Relaxed structures from a DFT study of SiHMe3 adsorbed on bare anatase TiO2(101)

They can include metastable forms and reference structures, such as a clean host or a free molecule. Learned potentials proposed many of the starting structures, and made any amorphous part.

A slab (C3H10O96SiTi48), relaxed in r2SCAN+rVV10 with the first 36 atoms held:
158
Lattice="11.3252 0 0 0 10.2475 0 0 0 34" pbc="T T F"
O 3.773 1.525 5
O 7.548 1.525 5
O 11.323 1.525 5
O 1.885 6.649 5
O 5.661 6.649 5
O 9.436 6.649 5
O 1.886 3.627 5.66
O 5.661 3.627 5.66
O 9.436 3.627 5.66
O 3.773 8.751 5.66
O 7.548 8.751 5.66
O 11.323 8.751 5.66
Ti 3.774 3.12 5.878
Ti 7.549 3.12 5.878
Ti 11.324 3.12 5.878
Ti 1.886 8.243 5.878
Ti 5.661 8.243 5.878
Ti 9.436 8.243 5.878
Ti 3.773 0.345 6.408
Ti 7.548 0.345 6.408
Ti 11.323 0.345 6.408
O 3.773 5.083 6.402
O 7.548 5.083 6.402
O 11.323 5.083 6.402
Ti 1.885 5.469 6.408
Ti 5.66 5.469 6.408
Ti 9.435 5.469 6.408
O 1.886 10.207 6.402
O 5.661 10.207 6.402
O 9.436 10.207 6.402
O 3.773 2.171 7.378
O 7.549 2.171 7.378
O 11.324 2.171 7.378
O 1.886 7.295 7.378
O 5.661 7.295 7.378
O 9.436 7.295 7.378
O 5.66 5.041 8.449
O 9.435 5.042 8.45
O 1.886 5.041 8.45
O 3.773 10.163 8.452
O 7.549 10.163 8.451
O 11.323 10.161 8.455
Ti 3.773 1.668 9.322
Ti 7.548 1.669 9.321
Ti 11.324 1.662 9.321
Ti 1.885 6.793 9.322
Ti 5.661 6.794 9.321
Ti 9.437 6.795 9.32
O 1.885 2.067 9.371
O 5.661 2.068 9.369
O 9.436 2.067 9.371
O 3.773 7.194 9.371
O 7.548 7.194 9.37
O 11.323 7.193 9.371
O 3.773 3.564 9.94
O 7.548 3.564 9.94
O 11.324 3.564 9.938
O 1.885 8.688 9.948
O 5.661 8.688 9.946
O 9.436 8.688 9.947
Ti 1.884 3.949 9.988
Ti 9.438 3.948 9.986
Ti 5.66 3.95 9.987
Ti 3.773 9.075 9.992
Ti 7.548 9.075 9.991
Ti 11.324 9.073 10.003
O -0.001 0.606 10.847
O 3.774 0.609 10.845
O 7.546 0.608 10.844
O 1.883 5.732 10.845
O 5.661 5.731 10.842
O 9.439 5.733 10.844
O 1.884 3.526 11.955
O 5.66 3.526 11.957
O 9.438 3.527 11.951
O 7.552 8.65 11.962
O 11.322 8.644 11.975
O 3.771 8.651 11.962
Ti -0.001 0.174 12.818
Ti 3.773 0.185 12.816
Ti 7.547 0.184 12.814
Ti 1.885 5.311 12.81
Ti 5.66 5.31 12.81
Ti 9.437 5.314 12.805
O 1.885 0.569 12.861
O 5.66 0.569 12.862
O 9.436 0.569 12.857
O 3.773 5.697 12.859
O 7.549 5.699 12.857
O 11.323 5.696 12.871
O 3.773 2.066 13.434
O 7.547 2.065 13.43
O 11.323 2.066 13.43
O 1.886 7.187 13.445
O 5.66 7.192 13.426
Ti 1.883 2.465 13.477
Ti 5.66 2.468 13.48
Ti 9.438 2.461 13.468
O 9.436 7.185 13.456
Ti -0.001 7.586 13.52
Ti 3.773 7.591 13.485
Ti 7.547 7.59 13.485
O 1.893 4.217 14.345
O 5.663 4.22 14.348
O 9.428 4.214 14.339
O 3.771 9.346 14.356
O 7.55 9.347 14.355
O 11.322 9.351 14.363
O 1.883 1.967 15.426
O 5.661 1.967 15.431
O 9.437 1.966 15.418
O 3.788 7.097 15.43
O 7.515 7.099 15.429
O 0.015 7.103 15.463
Ti 1.886 3.804 16.379
Ti 5.661 3.792 16.394
Ti 9.44 3.811 16.356
O 0.001 4.197 16.358
O 3.777 4.184 16.379
O 7.544 4.184 16.385
Ti 3.77 8.923 16.399
Ti 7.551 8.925 16.396
Ti 11.321 8.911 16.408
O 1.883 9.312 16.405
O 5.661 9.313 16.401
O 9.435 9.316 16.395
Ti 1.88 1.027 16.929
Ti 5.66 1.019 16.93
Ti 9.439 1.031 16.923
Ti 3.779 6.143 16.925
Ti 7.539 6.143 16.923
Ti 0.001 6.133 16.99
O 1.902 5.643 17.136
O 9.424 5.655 17.081
O 3.771 0.519 17.157
O 7.551 0.521 17.157
O 11.321 0.524 17.164
O 5.659 5.632 17.168
O 1.878 2.631 17.8
O 5.661 2.619 17.808
O 9.446 2.64 17.789
O 3.771 7.742 17.806
O 7.56 7.744 17.805
O 11.308 7.759 17.834
H 0.002 5.181 18.843
H 8.473 4.495 19.548
H 8.654 6.26 19.779
H 10.825 2.616 20.135
Si 10.774 5.067 20.242
C 8.923 5.275 20.169
H 1.033 3.238 20.749
C 11.275 3.362 20.793
H 0.029 7.403 20.763
H 8.495 5.187 21.171
H 1.35 6.322 21.209
C 0.264 6.434 21.206
H 10.946 3.167 21.816
H 11.248 6.44 22.244

A slab (C3H10O96SiTi48), relaxed in r2SCAN+rVV10 with the first 36 atoms held:
158
Lattice="11.3252 0 0 0 10.2475 0 0 0 34" pbc="T T F"
O 3.773 1.525 5
O 7.548 1.525 5
O 11.323 1.525 5
O 1.885 6.649 5
O 5.661 6.649 5
O 9.436 6.649 5
O 1.886 3.627 5.66
O 5.661 3.627 5.66
O 9.436 3.627 5.66
O 3.773 8.751 5.66
O 7.548 8.751 5.66
O 11.323 8.751 5.66
Ti 3.774 3.12 5.878
Ti 7.549 3.12 5.878
Ti 11.324 3.12 5.878
Ti 1.886 8.243 5.878
Ti 5.661 8.243 5.878
Ti 9.436 8.243 5.878
Ti 3.773 0.345 6.408
Ti 7.548 0.345 6.408
Ti 11.323 0.345 6.408
O 3.773 5.083 6.402
O 7.548 5.083 6.402
O 11.323 5.083 6.402
Ti 1.885 5.469 6.408
Ti 5.66 5.469 6.408
Ti 9.435 5.469 6.408
O 1.886 10.207 6.402
O 5.661 10.207 6.402
O 9.436 10.207 6.402
O 3.773 2.171 7.378
O 7.549 2.171 7.378
O 11.324 2.171 7.378
O 1.886 7.295 7.378
O 5.661 7.295 7.378
O 9.436 7.295 7.378
O 7.548 10.164 8.45
O 1.886 5.037 8.455
O 5.66 5.039 8.451
O 9.437 5.039 8.451
O 3.774 10.165 8.451
O 11.323 10.165 8.45
Ti 0 1.67 9.32
Ti 3.773 1.669 9.321
Ti 7.549 1.67 9.321
Ti 1.887 6.786 9.321
Ti 5.661 6.792 9.322
Ti 9.436 6.792 9.322
O 1.886 2.069 9.372
O 5.661 2.07 9.371
O 9.437 2.07 9.371
O -0.001 7.191 9.371
O 3.773 7.191 9.371
O 7.549 7.192 9.369
O -0.001 3.564 9.947
O 3.773 3.564 9.947
O 7.549 3.564 9.946
O 1.886 8.688 9.938
O 5.661 8.688 9.941
O 9.436 8.688 9.94
Ti 1.886 3.949 10.002
Ti 5.661 3.951 9.992
Ti 9.436 3.951 9.991
Ti 0 9.072 9.986
Ti 3.772 9.073 9.988
Ti 7.549 9.074 9.987
O 0.002 0.609 10.845
O 3.772 0.608 10.845
O 7.549 0.607 10.842
O 1.887 5.729 10.847
O 5.662 5.732 10.845
O 9.435 5.731 10.844
O 1.886 3.52 11.975
O 5.659 3.527 11.962
O 9.44 3.525 11.962
O 0.001 8.65 11.951
O 3.772 8.649 11.955
O 7.548 8.649 11.957
Ti 0.001 0.189 12.805
Ti 3.774 0.187 12.809
Ti 7.549 0.185 12.81
Ti 1.888 5.297 12.818
Ti 5.661 5.308 12.816
Ti 9.436 5.307 12.815
O 1.886 0.571 12.871
O 5.662 0.572 12.859
O 9.438 0.574 12.857
O -0.001 5.691 12.857
O 3.774 5.692 12.86
O 7.549 5.692 12.862
O 3.775 2.063 13.445
O 7.549 2.067 13.426
O 1.887 7.189 13.43
O 5.662 7.188 13.433
O 9.436 7.188 13.43
O -0.001 2.061 13.455
Ti 1.888 2.462 13.52
Ti 5.662 2.466 13.485
Ti 9.436 2.466 13.485
Ti 0.001 7.584 13.469
Ti 3.772 7.587 13.476
Ti 7.549 7.591 13.48
O 3.783 9.339 14.344
O 7.552 9.343 14.348
O 11.316 9.337 14.34
O 1.886 4.226 14.363
O 5.66 4.221 14.356
O 9.439 4.222 14.355
O 5.678 1.972 15.429
O 9.406 1.974 15.429
O 0 7.089 15.418
O 3.772 7.089 15.425
O 7.55 7.09 15.43
O 1.903 1.978 15.462
Ti 1.885 3.785 16.409
Ti 5.659 3.798 16.399
Ti 9.44 3.8 16.396
O -0.001 4.19 16.395
O 3.772 4.187 16.405
O 7.55 4.188 16.401
Ti 0.004 8.933 16.357
Ti 3.775 8.926 16.378
Ti 7.55 8.915 16.394
O 1.89 9.319 16.356
O 5.667 9.306 16.379
O 9.433 9.306 16.384
Ti 5.669 1.018 16.924
Ti 9.429 1.018 16.923
Ti 3.769 6.149 16.929
Ti 7.549 6.142 16.929
Ti 0.003 6.153 16.923
Ti 1.891 1.007 16.99
O 3.792 0.518 17.132
O 11.313 0.528 17.086
O 7.549 0.506 17.168
O 1.885 5.646 17.164
O 5.66 5.642 17.157
O 9.44 5.643 17.157
O 1.872 2.633 17.834
O 5.66 2.617 17.805
O 9.449 2.618 17.805
O 7.551 7.742 17.808
O 0.01 7.762 17.79
O 3.767 7.754 17.799
H 1.908 0.04 18.831
H 10.39 9.638 19.587
H 10.596 1.153 19.802
H 1.398 7.732 20.138
C 10.859 0.168 20.196
Si 1.382 10.183 20.241
H 2.951 8.335 20.72
H 2.001 2.265 20.751
C 1.871 8.473 20.785
H 10.444 0.092 21.205
H 3.321 1.167 21.158
C 2.237 1.292 21.185
H 1.56 8.284 21.815
H 1.925 1.299 22.233

A slab (C3H10O96SiTi48), relaxed in r2SCAN+rVV10 with the first 36 atoms held:
158
Lattice="11.3252 0 0 0 10.2475 0 0 0 34" pbc="T T F"
O 3.773 1.525 5
O 7.548 1.525 5
O 11.323 1.525 5
O 1.885 6.649 5
O 5.661 6.649 5
O 9.436 6.649 5
O 1.886 3.627 5.66
O 5.661 3.627 5.66
O 9.436 3.627 5.66
O 3.773 8.751 5.66
O 7.548 8.751 5.66
O 11.323 8.751 5.66
Ti 3.774 3.12 5.878
Ti 7.549 3.12 5.878
Ti 11.324 3.12 5.878
Ti 1.886 8.243 5.878
Ti 5.661 8.243 5.878
Ti 9.436 8.243 5.878
Ti 3.773 0.345 6.408
Ti 7.548 0.345 6.408
Ti 11.323 0.345 6.408
O 3.773 5.083 6.402
O 7.548 5.083 6.402
O 11.323 5.083 6.402
Ti 1.885 5.469 6.408
Ti 5.66 5.469 6.408
Ti 9.435 5.469 6.408
O 1.886 10.207 6.402
O 5.661 10.207 6.402
O 9.436 10.207 6.402
O 3.773 2.171 7.378
O 7.549 2.171 7.378
O 11.324 2.171 7.378
O 1.886 7.295 7.378
O 5.661 7.295 7.378
O 9.436 7.295 7.378
O 7.548 10.164 8.45
O 1.886 5.037 8.455
O 5.66 5.039 8.452
O 9.436 5.039 8.451
O 3.774 10.165 8.451
O 11.323 10.165 8.45
Ti -0.001 1.671 9.32
Ti 3.773 1.67 9.321
Ti 7.548 1.67 9.321
Ti 1.886 6.786 9.321
Ti 5.661 6.792 9.322
Ti 9.436 6.792 9.322
O 1.886 2.07 9.372
O 5.661 2.07 9.371
O 9.436 2.07 9.371
O 3.773 7.191 9.371
O 7.548 7.192 9.369
O 11.324 7.191 9.371
O 3.773 3.564 9.948
O 7.549 3.564 9.946
O 11.324 3.564 9.947
O 1.886 8.688 9.938
O 5.661 8.688 9.941
O 9.436 8.688 9.94
Ti 1.886 3.949 10.003
Ti 5.661 3.951 9.992
Ti 9.436 3.951 9.991
Ti 0 9.072 9.986
Ti 3.772 9.073 9.988
Ti 7.548 9.074 9.987
O 0.001 0.609 10.845
O 3.771 0.608 10.845
O 7.549 0.607 10.842
O 1.887 5.729 10.847
O 5.662 5.732 10.845
O 9.434 5.731 10.844
O 1.885 3.521 11.975
O 5.659 3.527 11.962
O 9.44 3.526 11.962
O 3.772 8.65 11.955
O 7.548 8.65 11.957
O 0 8.65 11.952
Ti 0 0.19 12.805
Ti 3.773 0.187 12.81
Ti 7.548 0.186 12.81
Ti 1.887 5.298 12.818
Ti 5.661 5.309 12.816
Ti 9.435 5.308 12.815
O 1.886 0.572 12.871
O 5.661 0.573 12.859
O 9.437 0.575 12.857
O 3.773 5.692 12.861
O 7.548 5.693 12.862
O 11.324 5.692 12.857
O 3.774 2.063 13.445
O 7.548 2.068 13.426
O 1.886 7.19 13.43
O 5.661 7.189 13.434
O 9.435 7.189 13.43
O 11.324 2.062 13.456
Ti 1.887 2.462 13.52
Ti 5.661 2.467 13.485
Ti 9.435 2.466 13.485
Ti 0.001 7.585 13.469
Ti 3.771 7.588 13.477
Ti 7.548 7.592 13.48
O 3.781 9.34 14.345
O 7.551 9.344 14.348
O 11.315 9.338 14.34
O 1.885 4.227 14.363
O 5.659 4.222 14.356
O 9.438 4.223 14.355
O 5.677 1.973 15.43
O 9.404 1.975 15.43
O 0 7.09 15.418
O 3.771 7.09 15.426
O 7.549 7.091 15.431
O 1.903 1.98 15.463
Ti 1.884 3.787 16.408
Ti 5.658 3.799 16.399
Ti 9.439 3.801 16.396
O 3.772 4.188 16.405
O 7.549 4.189 16.401
O 11.323 4.192 16.395
Ti 0.003 8.934 16.357
Ti 3.774 8.928 16.379
Ti 7.549 8.916 16.394
O 1.889 9.321 16.357
O 5.666 9.307 16.379
O 9.432 9.307 16.385
Ti 5.668 1.019 16.924
Ti 9.428 1.019 16.923
Ti 7.548 6.143 16.93
Ti 0.002 6.155 16.923
Ti 3.768 6.15 16.929
Ti 1.89 1.009 16.99
O 3.791 0.519 17.134
O 11.312 0.53 17.083
O 7.547 0.508 17.168
O 1.884 5.647 17.164
O 5.659 5.643 17.157
O 9.439 5.644 17.158
O 1.871 2.635 17.834
O 5.659 2.618 17.806
O 9.448 2.62 17.805
O 7.55 7.743 17.808
O 0.009 7.764 17.789
O 3.766 7.755 17.799
H 1.898 0.051 18.839
H 10.373 9.622 19.555
H 10.559 1.138 19.784
H 1.392 7.736 20.137
C 10.827 0.153 20.175
Si 1.352 10.187 20.241
H 2.933 8.353 20.738
H 1.946 2.274 20.756
C 1.851 8.481 20.79
H 10.401 0.067 21.178
H 3.263 1.185 21.198
C 2.178 1.303 21.2
H 1.529 8.289 21.817
H 1.842 1.312 22.239
